Relaxed structures: amorphous Al0.5In0.5O0.91N0.39 on GaN

The learned potential PET-MAD made the insulator by melting and quenching. DFT then relaxed each cell, the stacks only partly.

A periodic stack with two interfaces, and hydrogen caps where the channel is cut (Al28Ga120H18In28N144O57), relaxed in r2SCAN:
395
Lattice="9.5674 5.5237 0 -9.5674 5.5237 0 0 0 47.4269" pbc="T T T"
Ga 1.585 2.736 -0.002
Ga -1.579 8.226 0.03
Ga -4.782 8.257 0.043
Ga 0.027 11.021 0.034
Ga 1.593 8.277 0.127
Ga 3.219 5.492 0.175
N -4.762 4.568 0.6
N -1.582 4.568 0.568
N 1.584 4.594 0.644
N -6.376 7.35 0.639
N -3.183 7.31 0.593
N 6.381 7.311 0.59
N -1.559 10.066 0.644
N 0 1.806 0.673
N -7.952 4.593 0.65
N 4.806 4.559 0.698
N -0.001 7.331 0.685
N 3.189 7.345 0.701
Ga -4.781 4.602 2.549
Ga -1.6 4.596 2.549
Ga -0.005 1.84 2.596
Ga -7.966 4.613 2.593
Ga 1.585 4.598 2.601
Ga 4.795 4.595 2.626
Ga -6.381 7.359 2.578
Ga -3.19 7.351 2.573
Ga -0.002 7.359 2.619
Ga 3.196 7.371 2.628
Ga 6.379 7.361 2.552
Ga -1.589 10.122 2.592
N 0 0 3.237
N -4.784 2.762 3.237
N -1.595 2.762 3.237
N 1.595 2.762 3.237
N 4.784 2.762 3.237
N -6.378 5.524 3.237
N -3.189 5.524 3.237
N 0 5.524 3.237
N 3.189 5.524 3.237
N 6.378 5.524 3.237
N -1.595 8.286 3.237
N 1.595 8.286 3.237
Ga 0 0 5.194
Ga -4.784 2.762 5.194
Ga -1.595 2.762 5.194
Ga 1.595 2.762 5.194
Ga 4.784 2.762 5.194
Ga -6.378 5.524 5.194
Ga -3.189 5.524 5.194
Ga 0 5.524 5.194
Ga 3.189 5.524 5.194
Ga 6.378 5.524 5.194
Ga -1.595 8.286 5.194
Ga 1.595 8.286 5.194
N -3.189 1.841 5.835
N 0 1.841 5.835
N 3.189 1.841 5.835
N -7.973 4.603 5.835
N -4.784 4.603 5.835
N -1.595 4.603 5.835
N 1.595 4.603 5.835
N 4.784 4.603 5.835
N 7.973 4.603 5.835
N -3.189 7.365 5.835
N 0 7.365 5.835
N 3.189 7.365 5.835
Ga -3.189 1.841 7.791
Ga 0 1.841 7.791
Ga 3.189 1.841 7.791
Ga -7.973 4.603 7.791
Ga -4.784 4.603 7.791
Ga -1.595 4.603 7.791
Ga 1.595 4.603 7.791
Ga 4.784 4.603 7.791
Ga 7.973 4.603 7.791
Ga -3.189 7.365 7.791
Ga 0 7.365 7.791
Ga 3.189 7.365 7.791
N 0 0 8.432
N -4.784 2.762 8.432
N -1.595 2.762 8.432
N 1.595 2.762 8.432
N 4.784 2.762 8.432
N -6.378 5.524 8.432
N -3.189 5.524 8.432
N 0 5.524 8.432
N 3.189 5.524 8.432
N 6.378 5.524 8.432
N -1.595 8.286 8.432
N 1.595 8.286 8.432
Ga 0 0 10.389
Ga -4.784 2.762 10.389
Ga -1.595 2.762 10.389
Ga 1.595 2.762 10.389
Ga 4.784 2.762 10.389
Ga -6.378 5.524 10.389
Ga -3.189 5.524 10.389
Ga 0 5.524 10.389
Ga 3.189 5.524 10.389
Ga 6.378 5.524 10.389
Ga -1.595 8.286 10.389
Ga 1.595 8.286 10.389
N -3.189 1.841 11.029
N 0 1.841 11.029
N 3.189 1.841 11.029
N -7.973 4.603 11.029
N -4.784 4.603 11.029
N -1.595 4.603 11.029
N 1.595 4.603 11.029
N 4.784 4.603 11.029
N 7.973 4.603 11.029
N -3.189 7.365 11.029
N 0 7.365 11.029
N 3.189 7.365 11.029
H -3.189 1.841 12.049
H 0 1.841 12.049
H 3.189 1.841 12.049
H -7.973 4.603 12.049
H -1.595 4.603 12.049
H 4.784 4.603 12.049
H -3.189 7.365 12.049
H 0 7.365 12.049
H 3.189 7.365 12.049
H -3.189 1.841 16.009
H 0 1.841 16.009
H 3.189 1.841 16.009
H -7.973 4.603 16.009
H -1.595 4.603 16.009
H 4.784 4.603 16.009
H -3.189 7.365 16.009
H 0 7.365 16.009
H 3.189 7.365 16.009
N -3.189 1.841 17.029
N 0 1.841 17.029
N 3.189 1.841 17.029
N -7.973 4.603 17.029
N -4.784 4.603 17.029
N -1.595 4.603 17.029
N 1.595 4.603 17.029
N 4.784 4.603 17.029
N 7.973 4.603 17.029
N -3.189 7.365 17.029
N 0 7.365 17.029
N 3.189 7.365 17.029
Ga 0 0 17.669
Ga -4.784 2.762 17.669
Ga -1.595 2.762 17.669
Ga 1.595 2.762 17.669
Ga 4.784 2.762 17.669
Ga -6.378 5.524 17.669
Ga -3.189 5.524 17.669
Ga 0 5.524 17.669
Ga 3.189 5.524 17.669
Ga 6.378 5.524 17.669
Ga -1.595 8.286 17.669
Ga 1.595 8.286 17.669
N 0 0 19.626
N -4.784 2.762 19.626
N -1.595 2.762 19.626
N 1.595 2.762 19.626
N 4.784 2.762 19.626
N -6.378 5.524 19.626
N -3.189 5.524 19.626
N 0 5.524 19.626
N 3.189 5.524 19.626
N 6.378 5.524 19.626
N -1.595 8.286 19.626
N 1.595 8.286 19.626
Ga -3.189 1.841 20.266
Ga 0 1.841 20.266
Ga 3.189 1.841 20.266
Ga -7.973 4.603 20.266
Ga -4.784 4.603 20.266
Ga -1.595 4.603 20.266
Ga 1.595 4.603 20.266
Ga 4.784 4.603 20.266
Ga 7.973 4.603 20.266
Ga -3.189 7.365 20.266
Ga 0 7.365 20.266
Ga 3.189 7.365 20.266
N -3.189 1.841 22.223
N 0 1.841 22.223
N 3.189 1.841 22.223
N -7.973 4.603 22.223
N -4.784 4.603 22.223
N -1.595 4.603 22.223
N 1.595 4.603 22.223
N 4.784 4.603 22.223
N 7.973 4.603 22.223
N -3.189 7.365 22.223
N 0 7.365 22.223
N 3.189 7.365 22.223
Ga 0 0 22.863
Ga -4.784 2.762 22.863
Ga -1.595 2.762 22.863
Ga 1.595 2.762 22.863
Ga 4.784 2.762 22.863
Ga -6.378 5.524 22.863
Ga -3.189 5.524 22.863
Ga 0 5.524 22.863
Ga 3.189 5.524 22.863
Ga 6.378 5.524 22.863
Ga -1.595 8.286 22.863
Ga 1.595 8.286 22.863
N 0 0 24.82
N -4.784 2.762 24.82
N -1.595 2.762 24.82
N 1.595 2.762 24.82
N 4.784 2.762 24.82
N -6.378 5.524 24.82
N -3.189 5.524 24.82
N 0 5.524 24.82
N 3.189 5.524 24.82
N 6.378 5.524 24.82
N -1.595 8.286 24.82
N 1.595 8.286 24.82
Ga -0.004 1.839 25.447
Ga 1.584 4.616 25.446
Ga -0.001 7.37 25.442
Ga 3.189 7.362 25.444
Ga 1.582 10.122 25.446
Ga -3.19 1.844 25.467
Ga -4.77 4.602 25.462
Ga -1.605 4.615 25.465
Ga 4.795 4.601 25.495
Ga 7.975 4.63 25.509
Ga -6.361 7.364 25.465
Ga -3.19 7.362 25.487
N -3.187 1.884 27.423
N 0.007 1.872 27.379
N -4.755 4.601 27.398
N -1.632 4.657 27.399
N 1.552 4.65 27.387
N 3.195 7.334 27.384
N -6.318 7.357 27.431
N -0.006 7.412 27.372
N 1.569 10.097 27.377
N 4.814 4.612 27.484
N 7.98 4.713 27.505
N -3.165 7.393 27.457
Ga 1.616 2.785 27.934
Ga -1.579 2.814 27.99
Ga -6.386 5.477 27.963
Ga 3.169 5.493 28.02
Ga -0.049 5.584 28.031
Ga 1.619 8.25 28.001
Ga 4.757 8.277 28.028
Ga -1.576 8.358 28
Ga 0.104 0.083 28.152
Ga -3.218 5.561 28.168
Ga 6.36 5.624 28.162
Ga -4.729 8.289 28.155
O 1.76 2.794 29.724
O -6.439 4.824 29.673
O -1.444 3.08 29.822
O -0.477 5.886 29.833
O 1.557 7.706 29.846
O 3.104 5.322 29.872
O 4.563 8.097 29.876
O -1.413 8.529 29.861
N 0.394 0.259 30.064
N -3.365 5.426 30.108
O 6.45 5.972 30.067
O -4.556 8.326 30.064
Al -1.671 4.678 30.6
Al -4.918 4.323 30.681
Al -0.098 7.561 30.675
In 8.171 4.958 30.768
Al 2.694 6.72 30.828
In 3.277 3.471 30.945
Al -7.758 4.769 30.941
In 0.174 2.373 31.003
Al 5.67 7.196 31.244
In -3.161 7.205 31.403
O -3.772 3.435 31.752
O 0.689 9.112 31.755
O -6.202 4.887 31.977
O 4.074 6.66 31.961
O -0.735 4.341 32.053
N -1.103 7.184 32.243
O 1.848 3.13 32.319
O 1.651 6.316 32.338
O -1.687 10.055 32.749
O -0.187 1.351 32.833
Al -0.055 5.736 32.891
O 6.562 6.835 32.871
O -4.651 7.3 32.945
Al -0.504 8.772 33.11
Al -5.686 5.836 33.4
Al 3.143 6.436 33.475
Al 1.232 2.123 33.611
Al 7.947 6.08 33.639
In -3.936 3.04 33.763
O -7.139 6.487 34.058
N -4.77 4.823 34.602
O 3.255 5.097 34.586
O 3.871 7.624 34.562
O 0.094 5.844 34.661
N -0.299 8.757 34.876
In -4.401 8.195 34.999
O -2.337 3.496 35.086
N 0.746 2.892 35.175
O -1.039 0.754 35.365
O -2.578 6.662 35.374
N 6.108 4.457 35.525
Al -0.857 7.142 35.494
In 1.608 4.68 35.748
Al -3.228 5.021 35.652
Al -0.947 2.649 35.827
Al -0.117 10.178 35.99
In -6.073 3.859 36.12
In 4.718 5.978 36.166
In 1.942 1.433 36.281
N -7.913 4.89 36.615
N 3.804 2.356 36.69
Al 6.66 4.046 37.243
N -3.908 4.755 37.312
O -0.445 6.988 37.258
O -1.013 3.488 37.382
N 4.253 7.739 37.455
O -1.094 9.697 37.493
N 1.99 5.11 37.822
In -4.669 6.548 37.97
O 5.672 5.218 38.088
N 0.796 1.778 38.303
In -0.125 5.197 38.257
O -3.159 8.089 38.267
Al -4.001 3.325 38.409
Al -0.292 8.349 38.378
In 2.696 7.014 38.707
In 2.538 3.06 38.82
O 1.362 8.723 38.822
O -2.665 2.16 38.885
In -8.023 5.391 38.908
Al -0.832 2.527 39.019
Al 6.206 6.152 39.42
N -6.166 6.494 39.49
O -0.559 4.145 39.896
O -4.521 3.967 39.996
O -0.822 7.847 40.018
In -2.704 8.59 40.195
O 7.287 5.097 40.352
O -0.618 1.797 40.72
O 2.028 6.902 40.706
N 5.011 6.346 40.814
N 2.686 3.652 40.896
O 0.831 10.419 41.081
In -5.638 5.445 41.194
In 0.784 8.367 41.436
In 0.611 3.347 41.492
In -4.362 2.716 41.615
Al -0.297 0.518 41.849
O 5.689 3.571 41.802
Al 6.215 5.326 41.929
In 3.176 5.639 41.898
Al 4.002 2.954 42.063
O -5.93 3.829 42.501
O 7.815 5.516 42.798
N -5.065 6.811 42.791
O -0.021 4.54 43.045
O 0.53 1.5 43.141
O -3.202 3.302 43.208
O -0.25 8.341 43.293
O 5.127 5.829 43.35
N 3.394 3.875 43.532
O 2.07 6.629 43.615
In -1.631 4.34 44.329
In -5.039 4.37 44.409
In -3.569 7.151 44.358
In 2.964 1.779 44.477
In 1.582 4.574 44.463
In -1.425 9.917 44.556
Al 4.679 4.622 44.743
In 6.314 7.145 44.666
Al 0.203 7.393 44.736
Al 0.068 1.69 44.862
Al 3.01 7.194 45.016
N -3.167 5.388 45.327
N -1.482 2.535 45.429
N 6.357 5.147 45.517
N -6.36 5.54 45.466
O 0.039 5.732 45.501
N 4.545 8.052 45.481
O -0.042 0.054 45.584
N 1.405 2.751 45.554
O 4.808 2.902 45.571
O -1.366 8.048 45.565
O 3.343 5.533 45.71
O 1.579 8.005 45.708
Ga -1.571 2.698 47.346
Ga -6.361 5.506 47.306
Ga -3.185 5.466 47.286
Ga 6.406 5.428 47.392
Ga 0.004 5.522 47.418
Ga 4.765 8.246 47.381

A periodic stack with two interfaces, and hydrogen caps where the channel is cut (Al28Ga120H18In28N144O57), relaxed in r2SCAN:
395
Lattice="9.5674 5.5237 0 -9.5674 5.5237 0 0 0 47.8045" pbc="T T T"
Ga 3.225 5.448 0.026
Ga 6.384 5.51 0.028
Ga -0.025 10.99 0.021
Ga -3.203 5.438 0.086
Ga 1.56 8.215 0.088
Ga -1.632 2.718 0.16
N 0.011 1.789 0.614
N -4.83 4.522 0.608
N 1.607 4.52 0.598
N 4.82 4.51 0.605
N -6.364 7.286 0.627
N -0.026 7.26 0.621
N -1.609 10.04 0.609
N -1.601 4.562 0.732
N -3.195 7.289 0.678
N 3.165 7.294 0.652
N 6.324 7.31 0.721
N 1.586 10.086 0.651
Ga 0.01 1.836 2.587
Ga -7.97 4.604 2.596
Ga -4.795 4.592 2.578
Ga -1.591 4.609 2.633
Ga 1.591 4.594 2.565
Ga 4.792 4.586 2.575
Ga -0.012 7.347 2.575
Ga -6.374 7.356 2.576
Ga -3.188 7.363 2.598
Ga 3.189 7.357 2.598
Ga 6.364 7.359 2.63
Ga -1.598 10.111 2.575
N 0 0 3.237
N -4.784 2.762 3.237
N -1.595 2.762 3.237
N 1.595 2.762 3.237
N 4.784 2.762 3.237
N -6.378 5.524 3.237
N -3.189 5.524 3.237
N 0 5.524 3.237
N 3.189 5.524 3.237
N 6.378 5.524 3.237
N -1.595 8.286 3.237
N 1.595 8.286 3.237
Ga 0 0 5.194
Ga -4.784 2.762 5.194
Ga -1.595 2.762 5.194
Ga 1.595 2.762 5.194
Ga 4.784 2.762 5.194
Ga -6.378 5.524 5.194
Ga -3.189 5.524 5.194
Ga 0 5.524 5.194
Ga 3.189 5.524 5.194
Ga 6.378 5.524 5.194
Ga -1.595 8.286 5.194
Ga 1.595 8.286 5.194
N -3.189 1.841 5.835
N 0 1.841 5.835
N 3.189 1.841 5.835
N -7.973 4.603 5.835
N -4.784 4.603 5.835
N -1.595 4.603 5.835
N 1.595 4.603 5.835
N 4.784 4.603 5.835
N 7.973 4.603 5.835
N -3.189 7.365 5.835
N 0 7.365 5.835
N 3.189 7.365 5.835
Ga -3.189 1.841 7.792
Ga 0 1.841 7.792
Ga 3.189 1.841 7.792
Ga -7.973 4.603 7.792
Ga -4.784 4.603 7.792
Ga -1.595 4.603 7.792
Ga 1.595 4.603 7.792
Ga 4.784 4.603 7.792
Ga 7.973 4.603 7.792
Ga -3.189 7.365 7.792
Ga 0 7.365 7.792
Ga 3.189 7.365 7.792
N 0 0 8.432
N -4.784 2.762 8.432
N -1.595 2.762 8.432
N 1.595 2.762 8.432
N 4.784 2.762 8.432
N -6.378 5.524 8.432
N -3.189 5.524 8.432
N 0 5.524 8.432
N 3.189 5.524 8.432
N 6.378 5.524 8.432
N -1.595 8.286 8.432
N 1.595 8.286 8.432
Ga 0 0 10.389
Ga -4.784 2.762 10.389
Ga -1.595 2.762 10.389
Ga 1.595 2.762 10.389
Ga 4.784 2.762 10.389
Ga -6.378 5.524 10.389
Ga -3.189 5.524 10.389
Ga 0 5.524 10.389
Ga 3.189 5.524 10.389
Ga 6.378 5.524 10.389
Ga -1.595 8.286 10.389
Ga 1.595 8.286 10.389
N -3.189 1.841 11.029
N 0 1.841 11.029
N 3.189 1.841 11.029
N -7.973 4.603 11.029
N -4.784 4.603 11.029
N -1.595 4.603 11.029
N 1.595 4.603 11.029
N 4.784 4.603 11.029
N 7.973 4.603 11.029
N -3.189 7.365 11.029
N 0 7.365 11.029
N 3.189 7.365 11.029
H -3.189 1.841 12.049
H 0 1.841 12.049
H 3.189 1.841 12.049
H -7.973 4.603 12.049
H -1.595 4.603 12.049
H 4.784 4.603 12.049
H -3.189 7.365 12.049
H 0 7.365 12.049
H 3.189 7.365 12.049
H -3.189 1.841 16.009
H 0 1.841 16.009
H 3.189 1.841 16.009
H -7.973 4.603 16.009
H -1.595 4.603 16.009
H 4.784 4.603 16.009
H -3.189 7.365 16.009
H 0 7.365 16.009
H 3.189 7.365 16.009
N -3.189 1.841 17.029
N 0 1.841 17.029
N 3.189 1.841 17.029
N -7.973 4.603 17.029
N -4.784 4.603 17.029
N -1.595 4.603 17.029
N 1.595 4.603 17.029
N 4.784 4.603 17.029
N 7.973 4.603 17.029
N -3.189 7.365 17.029
N 0 7.365 17.029
N 3.189 7.365 17.029
Ga 0 0 17.669
Ga -4.784 2.762 17.669
Ga -1.595 2.762 17.669
Ga 1.595 2.762 17.669
Ga 4.784 2.762 17.669
Ga -6.378 5.524 17.669
Ga -3.189 5.524 17.669
Ga 0 5.524 17.669
Ga 3.189 5.524 17.669
Ga 6.378 5.524 17.669
Ga -1.595 8.286 17.669
Ga 1.595 8.286 17.669
N 0 0 19.626
N -4.784 2.762 19.626
N -1.595 2.762 19.626
N 1.595 2.762 19.626
N 4.784 2.762 19.626
N -6.378 5.524 19.626
N -3.189 5.524 19.626
N 0 5.524 19.626
N 3.189 5.524 19.626
N 6.378 5.524 19.626
N -1.595 8.286 19.626
N 1.595 8.286 19.626
Ga -3.189 1.841 20.266
Ga 0 1.841 20.266
Ga 3.189 1.841 20.266
Ga -7.973 4.603 20.266
Ga -4.784 4.603 20.266
Ga -1.595 4.603 20.266
Ga 1.595 4.603 20.266
Ga 4.784 4.603 20.266
Ga 7.973 4.603 20.266
Ga -3.189 7.365 20.266
Ga 0 7.365 20.266
Ga 3.189 7.365 20.266
N -3.189 1.841 22.223
N 0 1.841 22.223
N 3.189 1.841 22.223
N -7.973 4.603 22.223
N -4.784 4.603 22.223
N -1.595 4.603 22.223
N 1.595 4.603 22.223
N 4.784 4.603 22.223
N 7.973 4.603 22.223
N -3.189 7.365 22.223
N 0 7.365 22.223
N 3.189 7.365 22.223
Ga 0 0 22.863
Ga -4.784 2.762 22.863
Ga -1.595 2.762 22.863
Ga 1.595 2.762 22.863
Ga 4.784 2.762 22.863
Ga -6.378 5.524 22.863
Ga -3.189 5.524 22.863
Ga 0 5.524 22.863
Ga 3.189 5.524 22.863
Ga 6.378 5.524 22.863
Ga -1.595 8.286 22.863
Ga 1.595 8.286 22.863
N 0 0 24.82
N -4.784 2.762 24.82
N -1.595 2.762 24.82
N 1.595 2.762 24.82
N 4.784 2.762 24.82
N -6.378 5.524 24.82
N -3.189 5.524 24.82
N 0 5.524 24.82
N 3.189 5.524 24.82
N 6.378 5.524 24.82
N -1.595 8.286 24.82
N 1.595 8.286 24.82
Ga -0.001 1.862 25.436
Ga -7.972 4.61 25.442
Ga 1.595 4.622 25.435
Ga -3.188 1.854 25.49
Ga -4.785 4.614 25.501
Ga -1.592 4.618 25.463
Ga 4.786 4.604 25.453
Ga 7.966 4.607 25.469
Ga -6.372 7.36 25.476
Ga -3.186 7.362 25.486
Ga 0.002 7.377 25.454
Ga 3.187 7.386 25.473
N 3.189 1.866 27.428
N 0.012 1.971 27.384
N -8.019 4.687 27.355
N -1.567 4.693 27.404
N 1.62 4.711 27.372
N 4.797 4.66 27.381
N 7.956 4.674 27.448
N -3.168 7.384 27.443
N 0.001 7.447 27.376
N 3.183 7.469 27.426
N -3.163 1.926 27.475
N -4.793 4.672 27.479
Ga -0.019 0.124 27.934
Ga 1.652 2.88 27.951
Ga 3.226 5.612 27.959
Ga -4.78 2.836 28.132
Ga 4.789 2.81 28.104
Ga -1.569 2.885 28.056
Ga -6.452 5.549 28.131
Ga -3.169 5.549 28.104
Ga 0.031 5.639 28.055
Ga 6.361 5.588 28.078
Ga -1.586 8.332 28.055
Ga 1.546 8.394 28.076
O 0.049 0.56 29.802
O 1.563 3.194 29.83
N 4.797 2.874 29.931
O -1.197 3.139 29.942
O 6.125 5.613 29.93
O 3.206 5.696 29.87
O -1.456 8.336 29.913
O -2.905 5.055 29.965
N -6.726 5.311 30.025
N 0.156 5.783 29.97
N 1.363 8.651 29.962
N 4.691 8.259 30.07
Al 0.201 2.219 30.464
Al 1.748 4.896 30.525
Al -8.486 4.906 30.613
Al 4.691 6.429 30.608
Al 3.084 9 30.637
Al -1.268 4.842 30.69
Al 0.007 7.596 30.708
In -5.574 6.834 30.899
In -3.141 9.175 30.937
Al -3.855 3.965 31.094
O -4.605 5.27 31.958
O 0.463 2.258 32.142
O 1.754 4.979 32.251
O 4.855 6.358 32.34
O 0.737 10.488 32.335
O -1.18 5.207 32.413
O 3.013 8.886 32.37
O -3.081 3.213 32.502
N 0.147 7.668 32.493
O -6.153 7.355 32.864
N -3.335 8.896 32.919
Al 0.039 0.875 33.138
Al 0.474 5.966 33.14
O 7.841 6.237 33.085
Al 6.302 7.088 33.083
Al 1.479 8.683 33.271
In -5.905 5.251 33.63
In 1.817 3.216 33.677
Al -4.728 8.117 33.781
In -2.607 4.899 33.959
In 7.432 4.297 34.25
In 3.728 6.106 34.278
O 1.752 7.105 34.346
O 0.472 4.74 34.478
O 0.921 1.436 34.568
N 3.682 3.936 34.575
N -4.236 6.295 34.561
O 2.126 9.816 34.6
O 5.714 6.979 34.75
N 8.418 5.383 35.84
O -2.914 8.638 35.843
N -1.887 3.948 35.858
In -2.115 1.739 35.994
Al -0.067 4.491 36.122
In -8.534 5.332 36.055
Al 1.349 7.213 36.152
N 3.058 6.452 36.534
In -4.056 7.008 36.548
O 0.554 8.737 36.617
In 3.374 4.313 36.66
O 0 6.159 36.791
O 1.254 3.617 36.934
In -1.465 9.227 37.224
Al -2.775 4.118 37.552
O -4.355 4.997 37.564
N 4.143 2.655 37.723
In 4.416 7.437 37.741
N -3.018 2.293 37.958
N -7.609 5.795 37.956
O -2.3 7.478 38.26
Al -0.772 6.466 38.421
In 1.98 2.374 38.469
Al -5.915 5.096 38.53
O -1.49 4.813 38.611
O 5.13 5.61 38.716
O 3.249 8.883 38.849
O 8.006 5.097 38.889
Al 6.714 6.32 39.122
O 0.408 7.374 39.335
In -4.139 8.13 39.41
In -9.142 5.503 39.51
O -5.387 6.244 39.837
Al 1.934 8.104 39.889
N 0.261 2.017 40.083
O 2.537 3.604 40.06
In -1.348 3.401 40.313
In 3.834 5.159 40.304
O 6.74 6.931 40.792
N 2.882 6.883 40.897
N 1.32 9.664 40.907
N 5.323 3.836 41.16
N -2.832 4.376 41.422
O -2.589 7.066 41.409
In -4.398 5.741 41.555
In 1.516 2.704 41.663
O -0.156 4.718 41.659
In -0.269 9.021 42.123
In 6.205 5.541 42.246
Al -1.576 5.71 42.234
In 1.551 5.936 42.17
Al -7.276 4.837 42.408
Al -3.347 8.319 42.388
In -3.956 2.939 42.468
O -5.608 4.346 42.538
O -7.156 6.595 42.775
O -0.201 7.067 42.767
N -2.074 9.572 43.044
O 2.213 3.99 43.104
O -4.271 7.264 43.513
N 5.22 6.719 43.669
O 1.197 9.74 43.658
O -2.09 5.808 43.944
O -2.523 3.138 44.007
O 2.122 6.589 44.134
In -6.228 7.154 44.657
Al 3.759 6.695 44.86
In 0.032 7.095 44.939
In 1.68 4.483 45.045
Al -3.183 6.887 45.078
In -1.742 9.966 45.094
Al -3.208 1.959 45.191
Al -1.894 4.401 45.159
Al 1.479 9.977 45.367
N -0.167 5.141 45.826
N -1.762 7.998 45.803
O 1.918 2.607 45.892
O -6.675 5.39 45.858
O 4.702 7.857 45.937
O 3.389 5.356 45.992
O 6.624 5.836 45.988
O -4.629 7.706 45.956
O 0.015 10.781 45.958
O -3.158 5.381 46.064
O 1.444 8.359 46.053
O -1.999 2.885 46.223
Ga 1.632 2.666 47.749
Ga -0.034 5.391 47.74
Ga -6.391 5.464 47.75
Ga -1.624 8.157 47.735
Ga -4.762 8.171 47.754
Ga 4.748 8.201 47.783
